Relaxed structures from a DFT study of the reaction N-H* + SiH(NMe2)3 → N-Si(NMe2)3* + H2 (first ligand exchange) on β-Si3N4(0001) with 6.0 NH2 and 6.0 NH per nm²

They can include metastable forms and reference structures, such as a clean host or a free molecule. Learned potentials proposed many of the starting structures, and made any amorphous part.

A slab (C6H64N72Si46), relaxed in r2SCAN+rVV10 with the first 60 atoms held:
188
Lattice="13.1581 0 0 -6.5791 11.3953 0 0 0 27.5" pbc="T T F"
H 10.907 0.976 6
H 6.859 1.361 6
H 1.971 1.461 6
H 4.328 4.775 6
H 0.28 5.159 6
H 8.55 5.26 6
H -2.251 8.573 6
H 6.859 8.958 6
H 1.971 9.058 6
H 4.546 1.866 6.36
H -0.657 2.727 6.36
H 9.269 3.005 6.359
H -2.033 5.664 6.36
H 5.922 6.525 6.36
H 2.689 6.803 6.359
H 4.546 9.463 6.36
H -0.657 10.323 6.36
H -3.89 10.602 6.359
N 8.772 0 7.197
Si 10.487 0.212 7.197
Si 7.731 1.379 7.197
Si 1.52 2.207 7.197
N -0.203 2.392 7.197
N 4.609 2.426 7.197
N 8.752 2.779 7.197
N 2.193 3.798 7.197
Si 3.908 4.011 7.197
Si 1.152 5.177 7.197
Si 8.099 6.006 7.197
N -1.97 6.225 7.197
N 6.376 6.191 7.197
N 2.173 6.577 7.197
N -4.386 7.597 7.197
Si -2.672 7.809 7.197
Si 7.731 8.975 7.197
Si 1.52 9.804 7.197
N -0.203 9.989 7.197
N 4.609 10.023 7.197
N -4.406 10.375 7.197
N 4.386 0 8.649
N 10.985 1.02 8.649
N 1.97 1.372 8.649
N 6.783 1.406 8.649
Si 5.059 1.591 8.649
Si -1.152 2.42 8.649
Si 9.251 3.586 8.649
N -2.193 3.799 8.649
N 4.406 4.818 8.649
N 0.203 5.205 8.649
N 8.549 5.171 8.649
Si -1.52 5.389 8.649
Si 5.427 6.218 8.649
Si 2.672 7.384 8.649
N 4.386 7.597 8.649
N -2.173 8.617 8.649
N 1.97 8.969 8.649
N 6.782 9.003 8.649
Si 5.059 9.188 8.649
Si -1.152 10.017 8.649
Si -3.908 11.183 8.649
N 8.772 0 10.132
Si 10.493 0.2 10.102
Si 7.738 1.39 10.102
Si 1.506 2.208 10.102
N -0.218 2.392 10.094
N 4.618 2.413 10.094
N 8.759 2.792 10.094
N 2.194 3.798 10.132
Si 3.915 3.999 10.102
Si 1.16 5.189 10.102
Si 8.085 6.006 10.102
N -1.961 6.212 10.095
N 6.36 6.191 10.095
N 2.181 6.591 10.095
N -4.386 7.597 10.132
Si -2.665 7.797 10.102
Si 7.738 8.987 10.102
Si 1.506 9.804 10.103
N -0.219 9.989 10.094
N 4.618 10.01 10.095
N -4.399 10.389 10.094
N 4.386 0 11.646
N 10.99 1.004 11.555
N 1.951 1.375 11.556
N 6.795 1.418 11.556
Si 5.076 1.585 11.555
Si -1.164 2.409 11.554
Si 9.246 3.6 11.556
N -2.194 3.799 11.648
N 4.412 4.801 11.557
N 0.216 5.217 11.556
N 8.531 5.174 11.557
Si -1.504 5.385 11.555
Si 5.416 6.208 11.557
Si 2.667 7.402 11.557
N -2.167 8.598 11.556
N 1.949 8.973 11.557
N 6.796 9.018 11.558
Si 5.076 9.187 11.558
Si -1.163 10.005 11.555
Si -3.911 11.198 11.555
N 4.386 7.599 11.653
N -0.155 2.428 12.934
N 4.559 2.449 12.936
N 8.754 2.722 12.937
N -2.014 6.25 12.939
N 6.423 6.218 12.94
N 2.176 6.517 12.934
N -0.16 10.02 12.937
N 4.559 10.053 12.938
N -4.4 10.32 12.938
Si 10.474 0.233 13.021
Si 7.723 1.361 13.02
Si 1.537 2.207 13.019
Si 3.897 4.022 13.017
Si 1.145 5.158 13.018
Si 8.118 6.007 13.019
Si -2.678 7.823 13.02
Si 7.728 8.959 13.019
Si 1.533 9.803 13.024
N 2.194 3.796 13.187
N -4.382 7.595 13.183
N 2.192 11.392 13.191
H 4.145 1.816 13.619
H 9.513 2.671 13.617
H -0.491 3.113 13.611
H -2.432 5.617 13.62
H 2.927 6.481 13.622
H 6.09 6.904 13.617
H 4.135 9.419 13.615
H -3.643 10.276 13.618
H -0.501 10.693 13.622
N 10.917 1.164 14.41
N 6.72 1.302 14.427
N 2.091 1.371 14.428
N 4.345 4.919 14.427
N 0.145 5.092 14.428
N 8.678 5.174 14.428
N -2.238 8.724 14.428
N 2.075 8.949 14.42
N 6.726 8.886 14.42
H 11.9 1.383 14.499
H 6.055 2.053 14.548
H 5.328 5.12 14.548
H 6.027 9.603 14.55
H 1.783 0.417 14.551
H 8.373 4.221 14.56
H -0.522 5.839 14.559
H 1.743 8.005 14.555
H -1.258 8.929 14.564
H 10.557 0.794 15.28
H 7.228 1.117 15.281
H 2.014 1.9 15.286
H 3.928 4.578 15.283
H 0.643 4.883 15.282
H 8.617 5.708 15.283
H -2.673 8.404 15.282
H 7.188 8.656 15.289
H 2.109 9.47 15.285
H 4.547 7.536 15.785
H 4.42 9.977 15.776
H 6.386 11.307 16.379
H 5.769 6.689 16.739
C 4.813 7.228 16.797
H 0.929 10.925 16.768
H 4.053 6.509 17.143
H 8.912 0.549 17.163
H -0.45 1.467 17.181
Si 4.209 9.878 17.236
C 12.763 0.382 17.344
H 1.03 8.497 17.313
C 1.726 11.103 17.506
N 4.918 8.379 17.67
N 2.549 9.925 17.688
N 4.944 11.274 17.901
H 0.462 0.184 18.003
C 1.784 8.758 18.071
H 2.443 7.901 18.202
H 7.816 0.007 18.444
C 5.266 8.055 19.035
H 1.252 8.928 19.016
H 11.022 1.569 19.052
H 6.22 7.513 19.074
C 11.169 0.487 19.164
H 10.244 0.053 19.544
H 4.51 7.422 19.525
H 5.375 8.968 19.624
H 11.952 0.341 19.922

A slab (C6H64N72Si46), relaxed in r2SCAN+rVV10 with the first 60 atoms held:
188
Lattice="13.1581 0 0 -6.5791 11.3953 0 0 0 27.5" pbc="T T F"
H 10.907 0.976 6
H 6.859 1.361 6
H 1.971 1.461 6
H 4.328 4.775 6
H 0.28 5.159 6
H 8.55 5.26 6
H -2.251 8.573 6
H 6.859 8.958 6
H 1.971 9.058 6
H 4.546 1.866 6.36
H -0.657 2.727 6.36
H 9.269 3.005 6.359
H -2.033 5.664 6.36
H 5.922 6.525 6.36
H 2.689 6.803 6.359
H 4.546 9.463 6.36
H -0.657 10.323 6.36
H -3.89 10.602 6.359
N 8.772 0 7.197
Si 10.487 0.212 7.197
Si 7.731 1.379 7.197
Si 1.52 2.207 7.197
N -0.203 2.392 7.197
N 4.609 2.426 7.197
N 8.752 2.779 7.197
N 2.193 3.798 7.197
Si 3.908 4.011 7.197
Si 1.152 5.177 7.197
Si 8.099 6.006 7.197
N -1.97 6.225 7.197
N 6.376 6.191 7.197
N 2.173 6.577 7.197
N -4.386 7.597 7.197
Si -2.672 7.809 7.197
Si 7.731 8.975 7.197
Si 1.52 9.804 7.197
N -0.203 9.989 7.197
N 4.609 10.023 7.197
N -4.406 10.375 7.197
N 4.386 0 8.649
N 10.985 1.02 8.649
N 1.97 1.372 8.649
N 6.783 1.406 8.649
Si 5.059 1.591 8.649
Si -1.152 2.42 8.649
Si 9.251 3.586 8.649
N -2.193 3.799 8.649
N 4.406 4.818 8.649
N 0.203 5.205 8.649
N 8.549 5.171 8.649
Si -1.52 5.389 8.649
Si 5.427 6.218 8.649
Si 2.672 7.384 8.649
N 4.386 7.597 8.649
N -2.173 8.617 8.649
N 1.97 8.969 8.649
N 6.782 9.003 8.649
Si 5.059 9.188 8.649
Si -1.152 10.017 8.649
Si -3.908 11.183 8.649
N 8.772 0 10.13
Si 10.493 0.201 10.101
Si 7.738 1.39 10.102
Si 1.506 2.207 10.102
N -0.219 2.392 10.094
N 4.617 2.412 10.096
N 8.76 2.792 10.094
N 2.193 3.798 10.133
Si 3.914 3.998 10.102
Si 1.158 5.189 10.102
Si 8.085 6.007 10.102
N -1.962 6.212 10.095
N 6.36 6.19 10.095
N 2.181 6.59 10.094
N -4.386 7.597 10.13
Si -2.665 7.798 10.101
Si 7.738 8.987 10.102
Si 1.506 9.805 10.101
N -0.219 9.988 10.095
N 4.617 10.01 10.094
N -4.398 10.389 10.095
N 10.988 1.005 11.554
N 1.954 1.375 11.556
N 6.796 1.42 11.557
Si 5.077 1.586 11.557
Si -1.164 2.41 11.555
Si 9.246 3.602 11.556
N -2.194 3.8 11.649
N 4.41 4.801 11.556
N 0.214 5.219 11.556
N 8.53 5.175 11.556
Si -1.506 5.387 11.557
Si 5.415 6.207 11.557
Si 2.668 7.399 11.555
N 4.386 7.597 11.649
N -2.168 8.599 11.556
N 1.955 8.972 11.554
N 6.793 9.016 11.555
Si 5.074 9.185 11.556
Si -1.159 10.003 11.559
Si -3.91 11.197 11.557
N -2.19 11.393 11.654
N -0.158 2.42 12.935
N 4.562 2.453 12.938
N 8.753 2.728 12.938
N 6.418 6.215 12.941
N -2.02 6.252 12.941
N 2.177 6.518 12.937
N -0.15 10.012 12.941
N 4.565 10.053 12.937
N -4.407 10.322 12.937
Si 10.477 0.23 13.019
Si 7.724 1.365 13.021
Si 1.536 2.207 13.017
Si 3.897 4.024 13.018
Si 1.144 5.158 13.017
Si 8.112 6.006 13.019
Si -2.689 7.826 13.017
Si 7.72 8.96 13.018
Si 1.547 9.804 13.019
N 8.772 0.002 13.186
N 2.193 3.796 13.184
N 8.766 7.596 13.178
H 4.151 1.82 13.624
H 9.508 2.685 13.621
H -0.497 3.095 13.619
H -2.449 5.619 13.616
H 2.94 6.465 13.611
H 6.08 6.893 13.623
H 4.14 9.423 13.618
H -3.647 10.265 13.616
H -0.483 10.699 13.617
N 10.916 1.136 14.424
N 6.719 1.3 14.422
N 2.089 1.373 14.428
N 4.333 4.926 14.429
N 0.138 5.085 14.421
N 8.677 5.178 14.428
N -2.262 8.744 14.414
N 6.724 8.895 14.431
N 2.145 8.968 14.411
H -0.55 5.816 14.535
H 1.851 8.009 14.527
H -1.287 8.979 14.535
H 1.772 0.421 14.552
H 11.896 1.334 14.567
H 6.057 2.047 14.574
H 8.366 4.226 14.563
H 5.312 5.129 14.57
H 6.047 9.636 14.551
H 10.468 0.829 15.276
H 7.171 1.013 15.278
H 2.004 1.905 15.283
H 3.89 4.608 15.279
H 0.63 4.898 15.284
H 8.606 5.716 15.281
H -2.664 8.422 15.284
H 7.231 8.717 15.286
H 2.04 9.489 15.272
H -0.123 10.01 15.838
H -2.196 11.254 15.842
H -0.081 7.588 16.063
H 4.291 1.454 16.59
C 4.293 0.376 16.798
H -1.306 6.69 16.969
C -0.426 7.34 17.068
H 3.316 0.118 17.234
H 9.382 0.274 17.159
Si -0.179 10.092 17.315
H 7.86 1.073 17.606
H 0.363 6.747 17.559
N 5.391 0.026 17.679
H 3.071 9.23 17.748
N -0.746 8.545 17.802
C 8.577 0.309 17.91
N 1.341 10.423 18.057
C 2.251 9.375 18.469
H 1.719 8.43 18.57
H 5.436 1.815 18.786
H 9.033 0.63 18.855
C 5.37 0.729 18.941
H -2.088 7.658 19.157
C -1.199 8.3 19.153
H 2.707 9.615 19.438
H 4.444 0.536 19.502
H 6.214 0.423 19.56
H -1.464 9.241 19.639
H -0.433 7.804 19.77

A slab (C6H64N72Si46), relaxed in r2SCAN+rVV10 with the first 60 atoms held:
188
Lattice="13.1581 0 0 -6.5791 11.3953 0 0 0 27.5" pbc="T T F"
H 10.907 0.976 6
H 6.859 1.361 6
H 1.971 1.461 6
H 4.328 4.775 6
H 0.28 5.159 6
H 8.55 5.26 6
H -2.251 8.573 6
H 6.859 8.958 6
H 1.971 9.058 6
H 4.546 1.866 6.36
H -0.657 2.727 6.36
H 9.269 3.005 6.359
H -2.033 5.664 6.36
H 5.922 6.525 6.36
H 2.689 6.803 6.359
H 4.546 9.463 6.36
H -0.657 10.323 6.36
H -3.89 10.602 6.359
N 8.772 0 7.197
Si 10.487 0.212 7.197
Si 7.731 1.379 7.197
Si 1.52 2.207 7.197
N -0.203 2.392 7.197
N 4.609 2.426 7.197
N 8.752 2.779 7.197
N 2.193 3.798 7.197
Si 3.908 4.011 7.197
Si 1.152 5.177 7.197
Si 8.099 6.006 7.197
N -1.97 6.225 7.197
N 6.376 6.191 7.197
N 2.173 6.577 7.197
N -4.386 7.597 7.197
Si -2.672 7.809 7.197
Si 7.731 8.975 7.197
Si 1.52 9.804 7.197
N -0.203 9.989 7.197
N 4.609 10.023 7.197
N -4.406 10.375 7.197
N 4.386 0 8.649
N 10.985 1.02 8.649
N 1.97 1.372 8.649
N 6.783 1.406 8.649
Si 5.059 1.591 8.649
Si -1.152 2.42 8.649
Si 9.251 3.586 8.649
N -2.193 3.799 8.649
N 4.406 4.818 8.649
N 0.203 5.205 8.649
N 8.549 5.171 8.649
Si -1.52 5.389 8.649
Si 5.427 6.218 8.649
Si 2.672 7.384 8.649
N 4.386 7.597 8.649
N -2.173 8.617 8.649
N 1.97 8.969 8.649
N 6.782 9.003 8.649
Si 5.059 9.188 8.649
Si -1.152 10.017 8.649
Si -3.908 11.183 8.649
N 8.772 0 10.133
Si 10.493 0.2 10.103
Si 7.738 1.39 10.102
Si 1.506 2.207 10.102
N -0.219 2.391 10.095
N 4.618 2.413 10.095
N 8.76 2.792 10.095
N 2.193 3.798 10.131
Si 3.915 3.999 10.102
Si 1.159 5.188 10.101
Si 8.085 6.006 10.102
N -1.962 6.212 10.094
N 6.36 6.19 10.095
N 2.181 6.59 10.093
N -4.386 7.597 10.132
Si -2.665 7.797 10.102
Si 7.738 8.987 10.102
Si 1.506 9.805 10.1
N -0.219 9.99 10.094
N 4.618 10.01 10.095
N -4.398 10.389 10.095
N 4.386 0.002 11.649
N 10.991 1.002 11.558
N 1.952 1.376 11.557
N 6.796 1.421 11.558
Si 5.076 1.589 11.557
Si -1.163 2.408 11.557
Si 9.247 3.601 11.556
N -2.193 3.798 11.648
N 4.413 4.8 11.557
N 0.215 5.215 11.555
N 8.531 5.174 11.557
Si -1.504 5.384 11.555
Si 5.416 6.206 11.557
Si 2.668 7.399 11.554
N 4.386 7.596 11.649
N -2.167 8.6 11.556
N 1.952 8.972 11.552
N 6.795 9.017 11.556
Si 5.075 9.184 11.557
Si -1.163 10.007 11.556
Si -3.911 11.199 11.556
N -0.157 2.421 12.939
N 4.563 2.453 12.94
N 8.756 2.725 12.939
N -2.017 6.249 12.936
N 6.422 6.219 12.939
N 2.18 6.513 12.93
N -0.157 10.023 12.937
N 4.56 10.047 12.94
N -4.401 10.32 12.937
Si 10.477 0.226 13.022
Si 7.725 1.364 13.02
Si 1.537 2.207 13.02
Si 3.897 4.026 13.021
Si 1.143 5.157 13.018
Si 8.117 6.007 13.02
Si -2.68 7.822 13.018
Si 7.727 8.959 13.017
Si 1.539 9.806 13.015
N 8.772 0.001 13.187
N 2.193 3.796 13.185
N -4.384 7.596 13.184
H 4.145 1.82 13.621
H 9.513 2.68 13.621
H -0.496 3.097 13.623
H -2.429 5.617 13.621
H 2.938 6.464 13.611
H 6.084 6.897 13.621
H 4.129 9.415 13.617
H -3.645 10.277 13.62
H -0.495 10.703 13.617
N 10.921 1.126 14.43
N 6.723 1.301 14.431
N 2.098 1.373 14.428
N 4.333 4.934 14.427
N 0.144 5.095 14.428
N 8.676 5.176 14.429
N -2.234 8.721 14.427
N 2.098 8.945 14.399
N 6.724 8.892 14.424
H -0.515 5.852 14.548
H 1.788 7.985 14.468
H 6.05 9.636 14.543
H 1.783 0.423 14.561
H 11.902 1.333 14.556
H 6.054 2.049 14.55
H 8.365 4.225 14.564
H 5.311 5.138 14.571
H -1.25 8.916 14.551
H 10.502 0.787 15.286
H 7.229 1.12 15.287
H 2.03 1.909 15.282
H 3.883 4.639 15.282
H 0.662 4.936 15.282
H 8.613 5.712 15.283
H -2.653 8.383 15.282
H 7.222 8.702 15.282
H 1.965 9.413 15.286
H 4.091 7.697 15.944
H -0.118 10.242 16.216
H 2.179 11.21 16.517
H 1.71 7.003 16.633
H 5.014 8.977 16.738
C 4.596 7.968 16.872
H 5.441 7.279 17.011
H -0.54 8.796 17.15
C 0.007 9.741 17.187
N 1.404 9.5 17.486
C 2.211 10.697 17.493
H 3.251 10.452 17.709
Si 1.988 7.908 17.782
H -0.47 10.376 17.947
N 3.686 7.899 17.998
H 8.442 0.022 18.247
H 1.493 5.31 18.511
N 1.13 7.277 19.123
C 4.306 8.202 19.268
H 4.711 9.226 19.306
C 1.115 5.854 19.379
H 5.139 7.516 19.467
H 0.096 5.5 19.582
H 0.634 9.127 19.954
H 3.58 8.095 20.076
H 1.739 5.582 20.242
C 0.588 8.067 20.205
H -0.461 7.804 20.397
H 1.139 7.913 21.145

A slab (C6H64N72Si46), relaxed in r2SCAN+rVV10 with the first 60 atoms held:
188
Lattice="13.1581 0 0 -6.5791 11.3953 0 0 0 27.5" pbc="T T F"
H 10.907 0.976 6
H 6.859 1.361 6
H 1.971 1.461 6
H 4.328 4.775 6
H 0.28 5.159 6
H 8.55 5.26 6
H -2.251 8.573 6
H 6.859 8.958 6
H 1.971 9.058 6
H 4.546 1.866 6.36
H -0.657 2.727 6.36
H 9.268 3.005 6.359
H -2.033 5.664 6.36
H 5.922 6.525 6.36
H 2.69 6.803 6.359
H 4.546 9.463 6.36
H -0.657 10.323 6.36
H -3.89 10.602 6.359
N 8.772 0 7.197
Si 10.487 0.212 7.197
Si 7.731 1.378 7.197
Si 1.52 2.207 7.197
N -0.203 2.392 7.197
N 4.609 2.426 7.197
N 8.752 2.779 7.197
N 2.193 3.798 7.197
Si 3.908 4.011 7.197
Si 1.152 5.177 7.197
Si 8.099 6.006 7.197
N -1.97 6.225 7.197
N 6.376 6.19 7.197
N 2.173 6.577 7.197
N -4.386 7.597 7.197
Si -2.672 7.809 7.197
Si 7.731 8.975 7.197
Si 1.52 9.804 7.197
N -0.203 9.989 7.197
N 4.609 10.023 7.197
N -4.406 10.375 7.197
N 4.386 0 8.649
N 10.985 1.02 8.649
N 1.97 1.372 8.649
N 6.782 1.406 8.649
Si 5.059 1.591 8.649
Si -1.152 2.42 8.649
Si 9.251 3.586 8.649
N -2.193 3.798 8.649
N 4.406 4.818 8.649
N 0.203 5.205 8.649
N 8.549 5.171 8.649
Si -1.52 5.39 8.649
Si 5.427 6.218 8.649
Si 2.672 7.384 8.649
N 4.386 7.597 8.649
N -2.173 8.617 8.649
N 1.97 8.969 8.649
N 6.782 9.003 8.649
Si 5.059 9.188 8.649
Si -1.152 10.017 8.649
Si -3.908 11.183 8.649
N 8.772 0 10.131
Si 10.493 0.2 10.102
Si 7.738 1.39 10.101
Si 1.505 2.208 10.102
N -0.219 2.391 10.095
N 4.617 2.414 10.095
N 8.76 2.792 10.095
N 2.193 3.799 10.133
Si 3.914 3.999 10.102
Si 1.159 5.189 10.102
Si 8.085 6.006 10.102
N -1.963 6.211 10.095
N 6.36 6.191 10.095
N 2.181 6.591 10.095
N -4.386 7.597 10.133
Si -2.665 7.797 10.102
Si 7.738 8.987 10.102
Si 1.506 9.805 10.103
N -0.219 9.988 10.094
N 4.617 10.009 10.095
N -4.399 10.389 10.095
N 4.387 0.001 11.648
N 10.99 1.001 11.556
N 1.953 1.376 11.556
N 6.795 1.42 11.554
Si 5.077 1.588 11.556
Si -1.164 2.406 11.556
Si 9.244 3.599 11.558
N 4.411 4.803 11.556
N 0.215 5.218 11.557
N 8.531 5.174 11.557
Si -1.505 5.383 11.556
Si 5.416 6.208 11.557
Si 2.666 7.401 11.557
N -2.168 8.599 11.557
N 1.951 8.973 11.557
N 6.795 9.017 11.557
Si 5.074 9.185 11.558
Si -1.163 10.006 11.555
Si -3.91 11.199 11.555
N 10.964 3.797 11.651
N 4.386 7.598 11.651
N -0.153 2.426 12.933
N 4.561 2.455 12.935
N 8.748 2.725 12.941
N -2.016 6.249 12.939
N 6.423 6.22 12.939
N 2.174 6.522 12.937
N -0.16 10.016 12.937
N 4.559 10.05 12.941
N -4.4 10.321 12.937
Si 10.474 0.23 13.024
Si 7.719 1.36 13.021
Si 1.54 2.21 13.018
Si 3.898 4.028 13.019
Si 1.144 5.161 13.019
Si 8.117 6.007 13.02
Si -2.679 7.823 13.02
Si 7.729 8.959 13.016
Si 1.534 9.805 13.022
N 8.77 -0.001 13.187
N 2.194 3.8 13.187
N -4.383 7.595 13.185
H 4.153 1.822 13.621
H 9.51 2.671 13.617
H -0.495 3.101 13.616
H -2.432 5.617 13.622
H 2.927 6.483 13.622
H 6.084 6.898 13.62
H 4.135 9.416 13.618
H -3.643 10.276 13.618
H -0.501 10.698 13.615
N 10.926 1.141 14.413
N 6.708 1.284 14.414
N 2.095 1.376 14.428
N 4.34 4.929 14.429
N 0.144 5.093 14.431
N 8.675 5.172 14.43
N -2.239 8.723 14.429
N 6.725 8.897 14.422
N 2.082 8.963 14.427
H 11.906 1.358 14.527
H 1.757 8.015 14.549
H 6.059 9.649 14.531
H 1.781 0.424 14.557
H 6.046 2.026 14.582
H 8.359 4.22 14.555
H 5.322 5.129 14.558
H -0.52 5.843 14.561
H -1.259 8.931 14.561
H 10.483 0.892 15.29
H 7.149 0.953 15.26
H 2.021 1.91 15.283
H 3.916 4.592 15.283
H 0.649 4.894 15.283
H 8.594 5.705 15.285
H -2.666 8.393 15.283
H 7.223 8.717 15.283
H 2.023 9.491 15.289
H 4.307 8.784 16.013
H 4.704 10.486 16.26
H 10.012 2.911 16.434
H 8.396 2.24 16.661
C 4.47 9.554 16.775
H 1.229 11.278 16.771
C 9.373 2.36 17.134
H 11.978 1.638 17.331
N 9.957 1.062 17.441
H 2.649 7.713 17.374
H 5.347 9.257 17.368
N 3.299 9.707 17.619
Si 2.339 11.118 17.753
C 11.27 1.192 18.044
H 9.245 2.975 18.037
C 2.869 8.436 18.171
H 11.656 0.218 18.342
H 6.207 0.093 18.445
H 3.653 7.998 18.803
H 1.973 8.565 18.778
H 11.248 1.838 18.934
N 1.504 11.031 19.248
C 0.098 11.319 19.414
H -0.423 10.483 19.902
H 6.514 0.818 20.033
H 3.25 10.58 20.311
C 2.196 10.795 20.496
H 1.77 9.936 21.034
H 8.716 0.269 21.166

A slab (C6H62N72Si46), relaxed in r2SCAN+rVV10 with the first 60 atoms held:
186
Lattice="13.1581 0 0 -6.5791 11.3953 0 0 0 27.5" pbc="T T F"
H 10.907 0.976 6
H 6.859 1.361 6
H 1.971 1.461 6
H 4.328 4.775 6
H 0.28 5.159 6
H 8.55 5.26 6
H -2.251 8.573 6
H 6.859 8.958 6
H 1.971 9.058 6
H 4.546 1.866 6.36
H -0.657 2.727 6.36
H 9.269 3.005 6.359
H -2.033 5.664 6.36
H 5.922 6.525 6.36
H 2.689 6.803 6.359
H 4.546 9.463 6.36
H -0.657 10.323 6.36
H -3.89 10.602 6.359
N 8.772 0 7.197
Si 10.487 0.212 7.197
Si 7.731 1.379 7.197
Si 1.52 2.207 7.197
N -0.203 2.392 7.197
N 4.609 2.426 7.197
N 8.752 2.779 7.197
N 2.193 3.798 7.197
Si 3.908 4.011 7.197
Si 1.152 5.177 7.197
Si 8.099 6.006 7.197
N -1.97 6.225 7.197
N 6.376 6.191 7.197
N 2.173 6.577 7.197
N -4.386 7.597 7.197
Si -2.672 7.809 7.197
Si 7.731 8.975 7.197
Si 1.52 9.804 7.197
N -0.203 9.989 7.197
N 4.609 10.023 7.197
N -4.406 10.375 7.197
N 4.386 0 8.649
N 10.985 1.02 8.649
N 1.97 1.372 8.649
N 6.783 1.406 8.649
Si 5.059 1.591 8.649
Si -1.152 2.42 8.649
Si 9.251 3.586 8.649
N -2.193 3.799 8.649
N 4.406 4.818 8.649
N 0.203 5.205 8.649
N 8.549 5.171 8.649
Si -1.52 5.389 8.649
Si 5.427 6.218 8.649
Si 2.672 7.384 8.649
N 4.386 7.597 8.649
N -2.173 8.617 8.649
N 1.97 8.969 8.649
N 6.782 9.003 8.649
Si 5.059 9.188 8.649
Si -1.152 10.017 8.649
Si -3.908 11.183 8.649
Si 10.492 0.199 10.1
Si 7.742 1.387 10.099
Si 1.506 2.211 10.099
N -0.219 2.393 10.093
N 4.619 2.415 10.093
N 8.763 2.79 10.094
N 2.192 3.802 10.129
Si 3.914 3.998 10.1
Si 1.158 5.192 10.101
Si 8.085 6.006 10.101
N -1.963 6.211 10.096
N 6.359 6.192 10.096
N 2.178 6.596 10.1
N -4.386 7.597 10.13
Si -2.665 7.797 10.099
Si 7.737 8.986 10.1
Si 1.507 9.798 10.117
N -0.216 9.985 10.093
N 4.612 10.005 10.097
N -4.4 10.387 10.09
N 2.194 11.389 10.133
N 1.96 1.378 11.547
N 6.8 1.418 11.548
N -2.168 8.603 11.548
Si -1.164 10.01 11.549
Si -3.908 11.202 11.545
N 4.387 0.003 11.635
N 10.989 1 11.551
Si 5.083 1.586 11.551
Si -1.162 2.406 11.556
Si 9.245 3.6 11.557
N 4.413 4.798 11.555
N 0.214 5.221 11.554
N 8.529 5.174 11.556
Si -1.507 5.388 11.561
Si 5.414 6.205 11.557
Si 2.66 7.4 11.568
N 1.936 8.969 11.594
N 6.79 9.014 11.552
Si 5.07 9.18 11.558
N -2.193 3.799 11.656
N 4.38 7.593 11.66
N -0.145 2.416 12.927
N 4.584 2.448 12.937
N 8.745 2.728 12.94
N 6.418 6.217 12.942
N -2.019 6.262 12.945
N -0.173 10.043 12.937
N 4.56 10.049 12.94
N -4.404 10.33 12.923
Si 10.474 0.229 13.016
Si 7.721 1.362 13.018
Si 1.547 2.2 13.013
Si 3.91 4.011 13.015
Si 1.145 5.137 13.011
Si 8.113 6.009 13.017
N 2.179 6.508 12.956
Si -2.693 7.837 13.008
Si 7.726 8.972 13.009
Si 1.516 9.815 13.069
N 8.773 0 13.189
N 2.207 3.788 13.172
N 8.764 7.599 13.172
H 4.198 1.816 13.636
H 9.505 2.675 13.619
H -0.479 3.09 13.616
H -2.465 5.63 13.611
H 2.972 6.388 13.589
H 6.082 6.898 13.622
H -3.65 10.277 13.608
H -0.514 10.745 13.594
H 4.221 9.429 13.671
H 1.781 7.939 14.308
N 10.936 1.153 14.393
N 6.731 1.258 14.42
N 2.105 1.373 14.425
N 4.339 4.917 14.421
N 0.13 5.024 14.401
N 8.682 5.183 14.425
N -2.287 8.786 14.393
N 6.752 8.924 14.432
H 11.918 1.349 14.519
H -0.576 5.738 14.502
N 1.895 8.936 14.514
H -1.32 9.059 14.49
H 1.79 0.423 14.561
H 8.379 4.23 14.564
H 5.317 5.123 14.571
H 6.098 9.677 14.595
H 6.104 2.003 14.674
H 7.18 0.811 15.207
H 4.026 7.517 15.211
H 10.493 0.866 15.251
H 2.031 1.912 15.276
H 3.881 4.627 15.274
H 0.636 4.895 15.267
H 8.63 5.72 15.28
H -2.661 8.44 15.265
H 7.278 8.712 15.269
H -0.254 7.59 15.498
C 4.312 7.756 16.234
Si 2.071 9.225 16.198
H 5.403 7.807 16.258
H 8.674 1.43 16.616
C -0.141 7.497 16.575
N 3.728 9.02 16.662
H -0.256 6.438 16.842
N 1.554 10.779 16.772
H 10.013 0.3 16.907
H 3.993 6.92 16.879
H -0.454 10.151 16.906
N 1.146 7.99 16.995
H 6.355 0.492 17.059
C 8.969 0.506 17.137
H -0.978 8.032 17.059
C 0.21 10.912 17.314
H 5.306 9.893 17.758
C 4.313 9.45 17.918
H 8.912 0.713 18.216
C 1.339 7.797 18.418
H 3.692 10.187 18.424
H 0.198 10.829 18.411
H 4.448 8.606 18.612
H 1.279 6.731 18.674
H 2.316 8.16 18.733
H 0.575 8.317 19.018
